Relaxed structures from a DFT study of a free-standing 1.12 nm thick (111) film of RuAl (Pm-3m); 13 atomic layers, both faces Al-terminated, with 6.5 N atoms/nm² adsorbed in an ordered layer on the top face

They can include metastable forms, forms that only their symmetry keeps from distorting, and reference structures, such as a clean host or a free molecule. Many lattices were held, and may come from another functional.

A film (7 Al, 1 N and 6 Ru atoms), relaxed in PBEsol:
14
Lattice="4.2186 0 0 2.1093 3.6534 0 0 0 25.3" pbc="T T F"
Al 4.14 0.037 7.664
Ru 2.03 1.257 8.391
Al 4.141 2.475 9.253
Ru 4.144 0.04 10.138
Al 2.032 1.26 10.97
Ru 4.143 2.479 11.805
Al 4.144 0.045 12.705
Ru 2.032 1.265 13.549
Al 4.136 2.487 14.371
Ru 4.133 0.053 15.312
Al 1.995 1.287 16.062
Ru 4.085 2.516 17.118
Al 4.01 0.124 17.81
N 3.342 2.938 18.666

A film (7 Al, 1 N and 6 Ru atoms), relaxed in PBEsol:
14
Lattice="4.2186 0 0 2.1093 3.6534 0 0 0 25.3" pbc="T T F"
Al 0.057 0.049 7.673
Ru 2.166 1.266 8.382
Al 4.275 2.484 9.243
Ru 0.058 0.048 10.139
Al 2.163 1.264 10.969
Ru 4.271 2.48 11.795
Al 0.058 0.047 12.699
Ru 2.17 1.267 13.562
Al 4.289 2.489 14.323
Ru 0.06 0.049 15.324
Al 2.105 1.229 16.152
Ru 4.192 2.436 16.892
Al 6.159 3.57 17.831
N 2.95 1.717 18.134

A film (7 Al, 1 N and 6 Ru atoms), relaxed in PBEsol:
14
Lattice="4.2186 0 0 2.1093 3.6534 0 0 0 25.3" pbc="T T F"
Al 6.256 3.592 7.704
Ru 2.038 1.156 8.413
Al 4.147 2.374 9.275
Ru 6.256 3.592 10.171
Al 2.041 1.154 11.002
Ru 4.153 2.371 11.828
Al 6.257 3.591 12.731
Ru 2.035 1.157 13.595
Al 4.135 2.381 14.356
Ru 6.255 3.593 15.357
Al 2.101 1.12 16.184
Ru 4.231 2.326 16.926
Al 2.264 3.461 17.864
N 1.255 1.608 18.168

A film (7 Al, 1 N and 6 Ru atoms), relaxed in r2SCAN:
14
Lattice="4.2186 0 0 2.1093 3.6534 0 0 0 25.3" pbc="T T F"
Al 6.258 3.591 7.71
Ru 2.041 1.154 8.353
Al 4.149 2.373 9.276
Ru 6.258 3.59 10.154
Al 2.043 1.153 10.985
Ru 4.152 2.371 11.822
Al 6.254 3.593 12.728
Ru 2.032 1.159 13.599
Al 4.131 2.383 14.357
Ru 6.253 3.593 15.371
Al 2.101 1.119 16.182
Ru 4.234 2.324 16.955
Al 2.273 3.456 17.876
N 1.242 1.615 18.207

A film (7 Al, 1 N and 6 Ru atoms), relaxed in PBEsol:
14
Lattice="4.2186 0 0 2.1093 3.6534 0 0 0 25.3" pbc="T T F"
Al 6.255 3.613 7.632
Ru 2.037 1.177 8.358
Al 4.144 2.394 9.22
Ru 6.252 3.611 10.106
Al 2.036 1.177 10.937
Ru 4.143 2.393 11.771
Al 6.252 3.611 12.671
Ru 2.035 1.176 13.514
Al 4.148 2.397 14.336
Ru 6.261 3.616 15.277
Al 2.071 1.197 16.027
Ru 4.198 2.426 17.081
Al 0.055 0.033 17.775
N 4.939 2.853 18.629

A film (7 Al, 1 N and 6 Ru atoms), relaxed in r2SCAN:
14
Lattice="4.2186 0 0 2.1093 3.6534 0 0 0 25.3" pbc="T T F"
Al 6.253 3.612 7.639
Ru 2.035 1.177 8.293
Al 4.143 2.394 9.222
Ru 6.251 3.611 10.085
Al 2.035 1.176 10.919
Ru 4.141 2.392 11.765
Al 6.249 3.609 12.667
Ru 2.028 1.173 13.519
Al 4.142 2.393 14.34
Ru 6.256 3.613 15.291
Al 2.066 1.195 16.023
Ru 4.21 2.432 17.13
Al 0.054 0.033 17.774
N 4.962 2.867 18.667
